Relaxed structures: Fm-3m Pt(110) on R-3c LaCuO3(10-14)

4 cells of Pt(110) on 1 of LaCuO3(10-14), with [1-10] along [1-210]; the film is strained by −1.7% and −2.3% in the plane and +3.8% along its normal. The learned potential PET-MAD placed the film on the substrate, for up to three pairs of terminations. DFT then relaxed up to 6 Å on each side of the interface, with the rest of the substrate held and the rest of the film rigid, and the same atoms of each slab alone.

The interface (Cu10La10O30Pt36), relaxed in r2SCAN+rVV10:
86
Lattice="5.4696 0 0 0 7.6867 0 0 0 40.32" pbc="T T F"
O 4.43 3.675 7.211
O 4.425 7.635 7.256
Cu 2.828 3.725 8.191
La 5.31 5.649 8.247
Cu 2.809 7.594 8.191
O 2.447 1.822 8.252
La 5.385 1.808 8.314
O 2.877 5.662 8.312
O 1.282 7.429 9.297
O 1.38 3.905 9.424
O 4.1 3.575 9.748
O 4.008 0.065 9.846
La 2.727 1.82 10.946
La 2.696 5.646 10.874
O 5.239 5.677 10.909
Cu 0.023 7.599 10.945
O 0.277 1.839 10.967
Cu 0 3.753 10.968
O 1.502 7.401 12.119
O 4.006 3.593 12.249
O 4.231 0.11 12.411
O 1.239 3.954 12.411
La 0 1.873 13.634
O 2.478 1.873 13.634
Cu 2.735 3.795 13.634
La 0 5.716 13.634
O 2.992 5.716 13.634
Cu 2.735 7.638 13.634
O 4.176 3.658 14.857
O 4.027 0.103 14.995
O 1.319 7.418 15.022
O 1.466 4.05 15.159
O 0.266 1.883 16.245
La 2.74 1.916 16.208
Cu 0.009 3.792 16.352
La 2.737 5.776 16.359
Cu 5.441 7.681 16.369
O 5.238 5.743 16.485
O 4.023 3.541 17.525
O 3.998 0.27 17.618
O 1.304 3.806 18
O 1.324 7.675 18.04
La 5.449 1.887 18.886
O 2.89 5.688 18.887
La 5.45 5.731 18.919
Cu 2.768 3.833 19.199
Cu 2.774 7.647 19.264
O 2.316 2.06 19.867
O 4.497 3.803 20.09
O 4.471 7.666 20.127
Pt 1.928 2.932 21.69
Pt 1.897 6.865 21.728
Pt 4.638 3.051 21.895
Pt 4.619 6.871 21.906
Pt 0.555 1.091 23.12
Pt 0.574 4.94 23.073
Pt 3.247 4.953 23.13
Pt 3.257 1.091 23.169
Pt 1.9 3.023 24.535
Pt 4.642 3.037 24.573
Pt 1.898 6.851 24.583
Pt 4.641 6.876 24.601
Pt 0.534 1.115 26.019
Pt 3.257 1.116 26.038
Pt 0.532 4.943 26.009
Pt 3.263 4.941 26.027
Pt 1.895 3.029 27.454
Pt 4.629 3.029 27.454
Pt 1.895 6.872 27.454
Pt 4.629 6.872 27.454
Pt 0.528 1.108 28.879
Pt 3.263 1.108 28.879
Pt 0.528 4.951 28.879
Pt 3.263 4.951 28.879
Pt 1.897 3.03 30.331
Pt 4.632 3.03 30.331
Pt 1.897 6.874 30.331
Pt 4.632 6.874 30.331
Pt 0.532 1.108 31.837
Pt 3.267 1.108 31.837
Pt 0.532 4.951 31.837
Pt 3.267 4.951 31.837
Pt 1.903 3.03 33.11
Pt 4.638 3.03 33.11
Pt 1.903 6.873 33.11
Pt 4.638 6.873 33.11

The strained slab of Fm-3m Pt(110) alone (Pt36), relaxed in r2SCAN+rVV10:
36
Lattice="5.4696 0 0 0 7.6867 0 0 0 25.6" pbc="T T F"
Pt 1.874 3.003 7.202
Pt 4.609 3.003 7.202
Pt 1.874 6.847 7.202
Pt 4.609 6.847 7.202
Pt 0.505 1.081 8.473
Pt 3.24 1.081 8.473
Pt 0.505 4.925 8.473
Pt 3.24 4.925 8.473
Pt 1.871 3.003 9.964
Pt 4.606 3.003 9.964
Pt 1.871 6.846 9.964
Pt 4.606 6.846 9.964
Pt 0.503 1.081 11.383
Pt 3.238 1.081 11.383
Pt 0.503 4.925 11.383
Pt 3.238 4.925 11.383
Pt 1.871 3.003 12.805
Pt 4.605 3.003 12.805
Pt 1.871 6.846 12.805
Pt 4.605 6.846 12.805
Pt 0.504 1.082 14.229
Pt 3.239 1.082 14.229
Pt 0.504 4.926 14.229
Pt 3.239 4.926 14.229
Pt 1.873 3.005 15.681
Pt 4.608 3.005 15.681
Pt 1.873 6.848 15.681
Pt 4.608 6.848 15.681
Pt 0.508 1.083 17.187
Pt 3.243 1.083 17.187
Pt 0.508 4.926 17.187
Pt 3.243 4.926 17.187
Pt 1.879 3.004 18.46
Pt 4.614 3.004 18.46
Pt 1.879 6.848 18.46
Pt 4.614 6.848 18.46

The interface (Cu10La10O30Pt36), relaxed in r2SCAN+rVV10:
86
Lattice="5.4696 0 0 0 7.6867 0 0 0 40.32" pbc="T T F"
O 1.741 3.692 7.231
O 3.726 7.533 7.237
Cu 0.138 3.624 8.181
Cu 5.334 7.467 8.181
O 0.215 1.701 8.256
La 2.701 1.687 8.251
La 2.767 5.53 8.254
O 5.262 5.546 8.261
O 4.037 3.493 9.253
O 1.433 7.339 9.258
O 1.268 3.834 9.847
O 4.204 7.678 9.847
O 2.49 1.778 10.915
La 5.467 1.782 10.907
Cu 2.749 3.7 10.938
La 0.003 5.625 10.906
O 2.98 5.619 10.913
Cu 2.72 7.544 10.937
O 4.237 3.536 12.112
O 1.236 7.379 12.113
O 3.974 0.062 12.413
O 1.496 3.905 12.413
O 0.257 1.825 13.636
La 2.735 1.825 13.636
Cu 0 3.746 13.636
La 2.735 5.668 13.636
O 5.212 5.668 13.636
Cu 0 7.59 13.636
O 3.958 3.593 14.791
O 1.493 7.428 14.872
O 4.232 0.097 15.111
O 1.215 3.954 15.164
O 2.509 1.879 16.319
La 5.468 1.877 16.326
Cu 2.733 3.79 16.303
O 2.966 5.697 16.335
Cu 2.748 7.63 16.326
La 0.028 5.755 16.358
O 4.213 3.673 17.462
O 1.326 7.519 17.607
O 4.024 0.091 17.787
O 1.493 3.926 17.961
La 2.715 1.908 18.828
La 2.847 5.71 18.851
O 0.231 1.878 19.006
O 5.34 5.773 19.02
Cu 0.022 3.823 19.156
Cu 5.468 7.678 19.175
O 3.792 3.732 20.011
O 2.462 7.585 20.285
Pt 1.026 0.243 21.626
Pt 3.908 0.274 21.615
Pt 1.057 4.037 21.805
Pt 3.817 4.049 21.931
Pt 5.208 2.031 23.139
Pt 2.453 2.076 23.115
Pt 2.446 6.003 23.122
Pt 5.202 6.007 23.119
Pt 1.11 0.18 24.576
Pt 3.836 0.181 24.576
Pt 1.107 4.033 24.581
Pt 3.843 4.042 24.575
Pt 2.479 2.116 26.014
Pt 5.213 2.121 26.016
Pt 2.477 5.974 26.028
Pt 5.213 5.958 26.02
Pt 1.108 0.204 27.451
Pt 3.843 0.204 27.451
Pt 1.108 4.047 27.451
Pt 3.843 4.047 27.451
Pt 2.477 2.126 28.875
Pt 5.212 2.126 28.875
Pt 2.477 5.97 28.875
Pt 5.212 5.97 28.875
Pt 1.111 0.206 30.327
Pt 3.846 0.206 30.327
Pt 1.111 4.049 30.327
Pt 3.846 4.049 30.327
Pt 2.481 2.127 31.833
Pt 5.215 2.127 31.833
Pt 2.481 5.97 31.833
Pt 5.215 5.97 31.833
Pt 1.117 0.205 33.106
Pt 3.852 0.205 33.106
Pt 1.117 4.048 33.106
Pt 3.852 4.048 33.106
